Relaxed crystal structures

Ba3Cd2As2S2 (R-3m), relaxed in r2SCAN+rVV10:
{"group": "R-3m", "cell": {"a": 4.52, "c": 45.221}, "sites": [["Ba", "3a", 0, 0, 0], ["Ba", "6c", 0, 0, 0.4148], ["Cd", "6c", 0, 0, 0.1886], ["As", "6c", 0, 0, 0.1264], ["S", "6c", 0, 0, 0.2925]]}

Sr3Cd2As2S2 (R-3m), relaxed in r2SCAN+rVV10:
{"group": "R-3m", "cell": {"a": 4.376, "c": 42.839}, "sites": [["Sr", "3a", 0, 0, 0], ["Sr", "6c", 0, 0, 0.4125], ["Cd", "6c", 0, 0, 0.1893], ["As", "6c", 0, 0, 0.123], ["S", "6c", 0, 0, 0.2937]]}

LiSrCdAsS (P-3m1), relaxed in r2SCAN+rVV10:
{"group": "P-3m1", "cell": {"a": 4.343, "c": 14.154}, "sites": [["Sr", "2c", 0, 0, 0.2337], ["Li", "2d", "1/3", "2/3", 0.9437], ["Cd", "2d", "1/3", "2/3", 0.4318], ["As", "2d", "1/3", "2/3", 0.6329], ["S", "2d", "1/3", "2/3", 0.1141]]}

Ca3Cd2As2S2 (R-3m), relaxed in r2SCAN+rVV10:
{"group": "R-3m", "cell": {"a": 4.24, "c": 40.804}, "sites": [["Ca", "3a", 0, 0, 0], ["Ca", "6c", 0, 0, 0.4102], ["Cd", "6c", 0, 0, 0.1897], ["As", "6c", 0, 0, 0.1193], ["S", "6c", 0, 0, 0.2949]]}

Ca3CdZnAs2S2 (R3m), relaxed in r2SCAN+rVV10:
{"group": "R3m", "cell": {"a": 4.162, "c": 40.733}, "sites": [["Ca", "3a", 0, 0, 0], ["Ca", "3a", 0, 0, 0.4115], ["Ca", "3a", 0, 0, 0.5886], ["Cd", "3a", 0, 0, 0.1887], ["Zn", "3a", 0, 0, 0.8094], ["As", "3a", 0, 0, 0.1224], ["As", "3a", 0, 0, 0.8791], ["S", "3a", 0, 0, 0.2948], ["S", "3a", 0, 0, 0.7064]]}

YbS (Fm-3m), relaxed in r2SCAN+rVV10:
{"group": "Fm-3m", "cell": {"a": 5.524}, "sites": [["Yb", "4a", 0, 0, 0], ["S", "4b", 0.5, 0.5, 0.5]]}

Ca8Cd2As2S7 (R-3m), relaxed in r2SCAN+rVV10:
{"group": "R-3m", "cell": {"a": 4.127, "c": 89.781}, "sites": [["Ca", "6c", 0, 0, 0.3512], ["Ca", "6c", 0, 0, 0.0536], ["Ca", "6c", 0, 0, 0.244], ["Ca", "6c", 0, 0, 0.4584], ["Cd", "6c", 0, 0, 0.1564], ["As", "6c", 0, 0, 0.1887], ["S", "3a", 0, 0, 0], ["S", "6c", 0, 0, 0.2976], ["S", "6c", 0, 0, 0.4048], ["S", "6c", 0, 0, 0.1072]]}

Ca3CdZnAs2S2 (P21/m), relaxed in r2SCAN+rVV10:
{"group": "P2_1/m", "cell": {"a": 7.216, "b": 4.163, "c": 13.743, "beta": 100.1}, "sites": [["Ca", "2e", 0.7475, 0.25, -0.0007], ["Ca", "2e", 0.1591, 0.25, 0.2322], ["Ca", "2e", 0.3354, 0.25, 0.7622], ["Cd", "2e", 0.5626, 0.25, 0.431], ["Zn", "2e", 0.9392, 0.25, 0.5677], ["As", "2e", 0.8885, 0.25, 0.3721], ["As", "2e", 0.6431, 0.25, 0.6384], ["S", "2e", 0.4591, 0.25, 0.119], ["S", "2e", 0.0472, 0.25, 0.8836]]}

Ca3CdZnAs2S2 (R-3m), relaxed in r2SCAN+rVV10:
{"group": "R-3m", "cell": {"a": 4.161, "c": 81.296}, "sites": [["Ca", "6c", 0, 0, 0.0457], ["Ca", "6c", 0, 0, 0.2485], ["Ca", "6c", 0, 0, 0.4573], ["Cd", "6c", 0, 0, 0.3448], ["Zn", "6c", 0, 0, 0.1555], ["As", "6c", 0, 0, 0.3092], ["As", "6c", 0, 0, 0.1872], ["S", "6c", 0, 0, 0.3986], ["S", "6c", 0, 0, 0.1044]]}
